Relaxed structures: F-43m BeTe(110) on P42/mnm GeO2(110)

3 cells of BeTe(110) on 4 of GeO2(110), with [001] along [001]; the film is strained by +3.9% and +1.9% in the plane and −0.9% along its normal. The learned potential PET-MAD placed the film on the substrate, for up to three pairs of terminations. DFT then relaxed up to 6 Å on each side of the interface, with the rest of the substrate held and the rest of the film rigid, and the same atoms of each slab alone.

The interface (30 Be, 48 Ge, 96 O and 30 Te atoms), relaxed in r2SCAN+rVV10:
204
Lattice="5.7505 0 0 0 12.4438 0 0 0 51.2" pbc="T T F"
O 2.872 0.003 6.695
O 5.748 0.003 6.695
O 2.872 6.225 6.695
O 5.748 6.225 6.695
O 1.437 1.957 7.794
O 4.312 1.957 7.794
O 1.436 4.259 7.784
O 4.311 4.259 7.784
Ge 1.435 6.22 7.77
Ge 4.31 6.22 7.77
O 1.437 8.179 7.794
O 4.312 8.179 7.794
O 1.436 10.481 7.784
O 4.311 10.481 7.784
Ge 1.435 12.442 7.77
Ge 4.31 12.442 7.77
Ge 2.874 3.109 8.08
Ge 5.749 3.109 8.08
Ge 2.874 9.331 8.08
Ge 5.749 9.331 8.08
O 0 6.217 9.136
O 2.876 6.217 9.136
O 0 12.438 9.136
O 2.876 12.438 9.136
O 2.875 3.111 9.877
O 5.75 3.111 9.877
O 2.875 9.333 9.877
O 5.75 9.333 9.877
Ge 0 -0.001 11.008
Ge 2.875 -0.001 11.008
Ge 0 6.221 11.008
Ge 2.875 6.221 11.008
O 1.437 1.223 11.061
O 4.312 1.223 11.061
Ge 1.437 3.11 11.116
Ge 4.313 3.11 11.116
O 1.438 4.997 11.066
O 4.313 4.997 11.066
O 1.437 7.445 11.061
O 4.312 7.445 11.061
Ge 1.437 9.332 11.116
Ge 4.313 9.332 11.116
O 1.438 11.219 11.066
O 4.313 11.219 11.066
O 0 3.111 12.273
O 2.875 3.111 12.273
O 0 9.333 12.273
O 2.875 9.333 12.273
O 0 0 12.964
O 2.875 0 12.964
O 0 6.222 12.964
O 2.875 6.222 12.964
Ge 1.438 0 14.174
Ge 4.313 0 14.174
O 1.438 1.901 14.174
O 4.313 1.901 14.174
Ge 0 3.111 14.174
Ge 2.875 3.111 14.174
O 1.438 4.321 14.174
O 4.313 4.321 14.174
Ge 1.438 6.222 14.174
Ge 4.313 6.222 14.174
O 1.438 8.123 14.174
O 4.313 8.123 14.174
Ge 0 9.333 14.174
Ge 2.875 9.333 14.174
O 1.438 10.543 14.174
O 4.313 10.543 14.174
O 0 0 15.384
O 2.875 0 15.384
O 0 6.222 15.384
O 2.875 6.222 15.384
O 0 3.111 16.075
O 2.875 3.111 16.075
O 0 9.333 16.075
O 2.875 9.333 16.075
Ge 0 0 17.285
Ge 2.875 0 17.285
O 1.438 1.21 17.285
O 4.313 1.21 17.285
Ge 1.438 3.111 17.285
Ge 4.313 3.111 17.285
O 1.438 5.012 17.285
O 4.313 5.012 17.285
Ge 0 6.222 17.285
Ge 2.875 6.222 17.285
O 1.438 7.432 17.285
O 4.313 7.432 17.285
Ge 1.438 9.333 17.285
Ge 4.313 9.333 17.285
O 1.438 11.234 17.285
O 4.313 11.234 17.285
O 0 3.111 18.495
O 2.875 3.111 18.495
O 0 9.333 18.495
O 2.875 9.333 18.495
O 0 0 19.186
O 2.875 0 19.186
O 0 6.222 19.186
O 2.875 6.222 19.186
Ge 1.442 0.002 20.358
Ge 4.308 0.001 20.364
O 1.428 1.879 20.388
O 4.317 1.88 20.401
Ge 0.001 3.105 20.417
Ge 2.871 3.113 20.422
O 1.425 4.305 20.403
O 4.323 4.306 20.412
Ge 1.471 6.222 20.386
Ge 4.28 6.222 20.401
O 1.425 8.14 20.406
O 4.32 8.139 20.413
Ge 0 9.339 20.417
Ge 2.87 9.333 20.423
O 1.428 10.567 20.394
O 4.316 10.564 20.406
O 0.016 6.228 21.537
O 0.006 0.002 21.596
O 2.866 0.004 21.628
O 2.865 6.226 21.606
O 2.848 3.054 22.279
O 2.859 9.389 22.287
O 0.001 3.06 22.37
O 0.007 9.379 22.37
Ge 0.002 6.228 23.304
Ge 5.745 0.001 23.392
Ge 2.871 0.002 23.464
O 4.351 5.039 23.456
O 4.352 7.411 23.482
Ge 1.421 3.16 23.628
Ge 4.263 3.156 23.567
O 1.388 5.059 23.625
O 1.399 7.388 23.639
Ge 1.439 9.285 23.619
Ge 4.28 9.291 23.574
O 1.408 1.177 23.721
O 4.323 1.184 23.657
O 1.416 11.266 23.718
O 4.326 11.258 23.653
Ge 2.899 6.215 23.894
O 2.849 3.247 24.682
O 2.864 9.202 24.684
O 5.701 3.236 24.83
O 5.729 9.242 24.84
Be 5.3 3.627 26.319
Te 3.877 6.165 26.404
Be 5.416 9.01 26.352
Te 3.778 1.891 26.932
Te 3.789 10.645 26.915
Be 4.976 0.051 27.561
Te 0.939 4.165 28.439
Be 2.355 6.233 28.399
Te 0.978 8.355 28.427
Be 2.373 2.172 28.796
Be 2.393 10.362 28.795
Te 1.103 0.038 28.87
Be 5.283 4.225 30.521
Te 3.819 6.268 30.472
Be 5.29 8.31 30.512
Be 5.223 0.049 30.685
Te 3.88 2.163 30.691
Te 3.891 10.374 30.69
Te 0.977 0.059 32.574
Be 2.39 2.131 32.575
Te 0.977 4.207 32.574
Be 2.39 6.279 32.575
Te 0.977 8.355 32.574
Be 2.39 10.427 32.575
Be 5.265 0.057 34.553
Te 3.853 2.133 34.551
Be 5.265 4.205 34.553
Te 3.853 6.281 34.551
Be 5.265 8.353 34.553
Te 3.853 10.429 34.551
Te 0.977 0.059 36.529
Be 2.39 2.131 36.53
Te 0.977 4.207 36.529
Be 2.39 6.279 36.53
Te 0.977 8.355 36.529
Be 2.39 10.427 36.53
Be 5.265 0.057 38.507
Te 3.853 2.133 38.506
Be 5.265 4.205 38.507
Te 3.853 6.281 38.506
Be 5.265 8.353 38.507
Te 3.853 10.429 38.506
Te 0.968 0.06 40.477
Be 2.378 2.134 40.462
Te 0.968 4.208 40.477
Be 2.378 6.282 40.462
Te 0.968 8.356 40.477
Be 2.378 10.43 40.462
Te 3.863 2.135 42.441
Te 3.863 6.283 42.441
Te 3.863 10.431 42.441
Be 5.274 0.062 42.496
Be 5.274 4.21 42.496
Be 5.274 8.358 42.496
Be 1.982 2.133 43.922
Be 1.982 6.281 43.922
Be 1.982 10.429 43.922
Te 0.895 0.058 44.523
Te 0.895 4.206 44.523
Te 0.895 8.354 44.523

The strained slab of F-43m BeTe(110) alone (30 Be and 30 Te atoms), relaxed in r2SCAN+rVV10:
60
Lattice="5.7505 0 0 0 12.4438 0 0 0 32" pbc="T T F"
Te 3.792 2.181 7.019
Te 3.79 6.328 7.019
Te 3.791 10.477 7.018
Be 4.881 0.108 7.619
Be 4.879 4.255 7.62
Be 4.88 8.403 7.619
Be 2.417 2.184 9.044
Be 2.417 6.332 9.044
Be 2.417 10.479 9.044
Te 1.007 0.109 9.098
Te 1.008 4.258 9.098
Te 1.008 8.405 9.098
Be 5.277 0.108 11.078
Te 3.866 2.182 11.061
Be 5.277 4.257 11.077
Te 3.866 6.331 11.06
Be 5.277 8.405 11.076
Te 3.866 10.477 11.06
Te 1 0.107 13.033
Be 2.413 2.179 13.034
Te 1 4.255 13.033
Be 2.413 6.327 13.034
Te 1 8.402 13.033
Be 2.413 10.475 13.034
Be 5.288 0.105 15.012
Te 3.875 2.181 15.01
Be 5.288 4.253 15.012
Te 3.875 6.329 15.01
Be 5.288 8.401 15.012
Te 3.875 10.476 15.01
Te 1 0.107 16.988
Be 2.413 2.179 16.989
Te 1 4.255 16.988
Be 2.413 6.327 16.989
Te 1 8.402 16.988
Be 2.413 10.475 16.989
Be 5.288 0.105 18.966
Te 3.875 2.181 18.965
Be 5.288 4.253 18.966
Te 3.875 6.329 18.965
Be 5.288 8.401 18.966
Te 3.875 10.476 18.965
Te 0.991 0.108 20.936
Be 2.401 2.182 20.921
Te 0.991 4.255 20.936
Be 2.401 6.33 20.921
Te 0.991 8.403 20.936
Be 2.401 10.477 20.921
Te 3.885 2.182 22.901
Te 3.885 6.33 22.901
Te 3.885 10.478 22.901
Be 5.297 0.109 22.956
Be 5.297 4.257 22.956
Be 5.297 8.405 22.956
Be 2.005 2.18 24.381
Be 2.005 6.328 24.381
Be 2.005 10.476 24.381
Te 0.918 0.106 24.982
Te 0.918 4.254 24.982
Te 0.918 8.402 24.982
